Relaxed structures from a DFT study of the gas-phase protolysis Ir(acac)(cod) + HI → Ir(cod)I + Hacac; Hacac: acetylacetone (enol), acac: acetylacetonate, cod: 1,5-cyclooctadiene

They can include metastable forms and fragments. Learned potentials proposed many of the starting structures.

An intermediate (13 C, 20 H, 1 I, 1 Ir and 2 O atoms, singlet), relaxed in ωB97X-D3(BJ):
37
pbc="F F F"
Ir 0.204 0.816 -0.144
C -3.679 -0.992 0.973
H -4.048 -0.137 1.562
H -4.51 -1.409 0.39
H -3.3 -1.743 1.681
C -2.547 -0.5 0.103
O -1.475 -0.241 0.723
C -2.764 -0.361 -1.283
H -3.75 -0.629 -1.66
C -1.815 0.054 -2.224
C -2.186 0.089 -3.686
H -2.197 1.141 -4.012
H -1.413 -0.43 -4.272
H -3.167 -0.361 -3.881
O -0.616 0.423 -1.99
C 1.901 -0.342 -0.822
H 1.773 -0.453 -1.903
C 1.1 -1.151 0.001
H 0.396 -1.821 -0.502
C 1.461 -1.51 1.437
H 1.089 -2.522 1.65
H 2.557 -1.566 1.531
C 0.868 -0.527 2.464
H 1.478 -0.508 3.385
H -0.133 -0.874 2.753
C 0.709 0.883 1.931
H -0.072 1.477 2.417
C 1.694 1.591 1.223
H 1.596 2.68 1.214
C 3.091 1.036 0.961
H 3.372 0.374 1.793
H 3.81 1.868 0.982
C 3.204 0.301 -0.386
H 3.494 1.019 -1.168
H 4.001 -0.463 -0.35
I -1.264 3 0.035
H 1.137 1.786 -0.927

The reactants' complex (13 C, 20 H, 1 I, 1 Ir and 2 O atoms, singlet), relaxed in ωB97X-D3(BJ):
37
pbc="F F F"
Ir 0.084 -0.182 0.078
C -4.127 0.518 0.734
H -4.028 1.548 1.112
H -5.013 0.456 0.089
H -4.247 -0.144 1.604
C -2.856 0.164 0.006
O -1.833 0.046 0.761
C -2.878 0.011 -1.39
H -3.839 0.153 -1.883
C -1.79 -0.32 -2.211
C -1.996 -0.463 -3.697
H -1.451 0.351 -4.201
H -1.558 -1.414 -4.036
H -3.055 -0.418 -3.981
O -0.586 -0.51 -1.827
C 0.622 -0.66 2.045
H -0.299 -0.874 2.602
C 0.915 0.705 1.817
H 0.192 1.429 2.21
C 2.329 1.241 1.607
H 2.388 2.257 2.026
H 3.037 0.632 2.19
C 2.73 1.282 0.12
H 3.821 1.153 0.004
H 2.486 2.271 -0.293
C 1.995 0.247 -0.713
H 1.867 0.511 -1.77
C 1.913 -1.125 -0.38
H 1.717 -1.821 -1.205
C 2.597 -1.721 0.847
H 3.496 -1.134 1.087
H 2.955 -2.734 0.607
C 1.645 -1.782 2.054
H 1.089 -2.733 2.027
H 2.21 -1.782 3.004
I -0.518 3.217 -0.772
H -0.014 1.625 -0.273
